Relaxed point defects in SrHfS3 (Pnma)

Each is one defect in a periodic cell, named by the atoms that it adds and removes. Nearby atoms may have rearranged, and its site needn't be the most stable one. Unless it was free, the lattice is the bulk crystal's, which may come from another functional.

P in place of one S atom (Hf12PS35Sr12, charge +1), relaxed in r2SCAN+rVV10:
60
Lattice="-7.0688 0 6.7032 0 -9.7133 6.7032 7.0688 9.7133 6.7032" pbc="T T T"
Hf -0.014 -4.864 3.37
Hf -0.113 -0.012 3.363
S -0.003 -2.451 3.95
S 2.147 4.421 4.644
P 1.905 0.264 5.013
S -1.398 -5.309 5.44
S -1.489 0.561 5.388
S -3.481 -2.413 6.099
Sr 0.567 -7.264 6.535
Sr 0.532 2.58 6.541
Hf -3.525 0.031 6.708
Hf 3.571 4.839 6.737
Sr -0.63 -2.549 6.851
S 1.314 -0.304 7.061
S -3.634 2.455 7.324
S 3.476 2.425 7.386
S 1.431 -4.379 7.969
S 1.423 5.285 8.019
S -5.619 -0.394 8.144
S -2.175 -4.408 8.775
S -2.12 -0.472 8.77
S 4.928 5.297 8.775
S 4.858 9.263 8.756
S -0.118 -7.286 9.408
S -0.109 2.396 9.404
Sr 2.983 7.264 9.904
Hf 0.005 -4.887 9.991
Sr 3.093 -2.582 9.985
Sr -4.134 -2.45 9.966
Hf -0.087 0.05 10.131
Hf 0.012 4.849 10.075
Sr -3.022 -7.261 10.185
Sr -3.03 2.45 10.208
Sr 4.104 2.442 10.272
S 0.191 -2.377 10.47
S 0.116 7.264 10.713
S 2.143 0.405 11.246
S -4.919 -5.278 11.342
S 2.146 4.391 11.348
S -4.954 -9.259 11.38
S -1.378 -5.253 12.052
S 5.676 0.447 12.147
S -1.325 0.534 12.11
S -1.404 4.36 12.099
S -3.246 -2.427 12.791
S 3.664 -2.443 12.832
Sr 0.573 2.493 13.311
Hf -3.504 -4.824 13.383
Hf 3.493 -0.006 13.39
Hf 3.51 4.87 13.415
Sr -0.41 -2.506 13.464
Hf -3.308 0.026 13.479
Sr -0.518 7.339 13.622
S 3.424 2.422 13.987
S 1.355 -0.443 14.683
S 1.373 5.302 14.704
S -2.088 -4.461 15.443
S -2.144 -0.533 15.538
S -0.115 2.409 16.174
Hf 0.014 -0.015 16.813

P in place of one S atom (Hf12PS35Sr12, charge +3), loosely relaxed in r2SCAN+rVV10:
60
Lattice="-7.0688 0 6.7032 0 -9.7133 6.7032 7.0688 9.7133 6.7032" pbc="T T T"
P 1.602 1.127 3.206
Hf -0.431 -0.329 3.481
S 0.235 -2.489 4.148
S 2.122 4.308 4.649
S -1.428 -5.266 5.377
S -1.323 0.545 5.523
S -3.496 -2.399 6.256
Sr 0.566 -7.189 6.417
Hf -3.436 0.036 6.735
Sr 0.517 2.576 6.712
Hf 3.554 4.867 6.7
Sr -0.565 -2.505 6.999
S 3.417 2.39 7.244
S -3.612 2.457 7.285
S 1.393 -0.419 7.899
S 1.418 -4.456 8.008
S 1.416 5.306 8.013
S -5.587 -0.293 8.296
S -2.085 -4.604 8.755
S -2.135 -0.439 8.813
S 4.932 5.291 8.757
S 4.784 9.141 8.752
S -0.09 -7.4 9.338
S -0.003 2.442 9.543
Sr -3.961 -2.612 9.857
Sr 2.975 -2.501 9.882
Hf 0.026 0.014 10.023
Sr 2.975 7.17 10.008
Hf 0.03 -4.819 10.1
Hf 0.036 4.895 10.083
Sr -3.041 -7.264 10.232
Sr 4.086 2.425 10.208
Sr -2.823 2.591 10.176
S 0.103 -2.433 10.619
S 0.126 7.287 10.715
S -4.904 -5.276 11.325
S 2.13 0.423 11.321
S -4.898 -9.297 11.432
S 2.165 4.4 11.357
S -1.393 -5.308 12.087
S -1.466 0.44 12.08
S -1.373 4.444 12.136
S 5.696 0.447 12.178
S 3.614 -2.456 12.752
S -3.434 -2.36 12.767
Hf 3.455 -0.026 13.345
Sr 0.499 2.409 13.254
Hf -3.528 -4.813 13.398
Hf 3.534 4.785 13.398
Sr -0.498 -2.456 13.53
Sr -0.581 7.268 13.538
Hf -3.346 -0.03 13.665
S 3.378 2.387 14.035
S 1.376 -0.473 14.73
S 1.377 5.335 14.695
S -2.093 -4.402 15.443
S -2.11 -0.515 15.591
S -0.079 2.401 16.19
Hf 0.007 4.806 16.715
Hf 0.09 -0.012 16.848

P in place of one S atom (Hf12PS35Sr12, charge +2, atomic moments summing to 0.5 μB), relaxed in r2SCAN+rVV10:
60
Lattice="-7.0688 0 6.7032 0 -9.7133 6.7032 7.0688 9.7133 6.7032" pbc="T T T"
Hf -0.194 -0.045 3.323
S 0.075 -2.439 3.97
S 2.143 4.418 4.654
P 1.846 0.165 5.1
S -1.396 -5.302 5.415
S -1.483 0.552 5.398
S -3.498 -2.414 6.127
Sr 0.548 -7.256 6.568
Sr 0.432 2.663 6.592
Hf -3.529 0.037 6.72
Hf 3.574 4.848 6.736
Sr -0.647 -2.55 6.846
S 1.301 -0.27 7.093
S 3.416 2.41 7.343
S -3.626 2.471 7.309
S 1.427 -4.364 7.965
S 1.419 5.283 8.017
S -5.604 -0.398 8.186
S -2.137 -4.477 8.734
S -2.119 -0.462 8.783
S 4.938 5.292 8.773
S 4.83 9.25 8.758
S -0.104 2.389 9.439
S -0.042 -7.312 9.493
Sr -4.072 -2.544 9.853
Sr 2.978 7.245 9.917
Hf 0.015 -4.878 9.996
Sr 3.089 -2.603 10.023
Hf 0.007 4.861 10.077
Sr -3.014 -7.261 10.183
Hf -0.111 0.043 10.177
Sr -3.018 2.467 10.185
Sr 4.108 2.433 10.253
S 0.179 -2.38 10.483
S 0.118 7.263 10.716
S 2.14 0.397 11.239
S -4.921 -5.286 11.338
S 2.151 4.384 11.328
S -4.952 -9.251 11.401
S -1.407 -5.203 12.027
S -1.413 4.357 12.092
S 5.679 0.447 12.153
S -1.333 0.552 12.151
S -3.286 -2.379 12.743
S 3.665 -2.446 12.854
Sr 0.586 2.507 13.309
Hf -3.525 -4.806 13.374
Hf 3.475 -0.005 13.365
Hf 3.513 4.849 13.379
Sr -0.425 -2.501 13.482
Hf -3.264 0.017 13.557
Sr -0.507 7.336 13.609
S 3.435 2.412 13.982
S 1.355 -0.442 14.691
S 1.374 5.284 14.686
S -2.088 -4.446 15.421
S -2.144 -0.56 15.584
S -0.114 2.403 16.165
Hf 0.041 -0.009 16.83
Hf 0 4.831 16.762
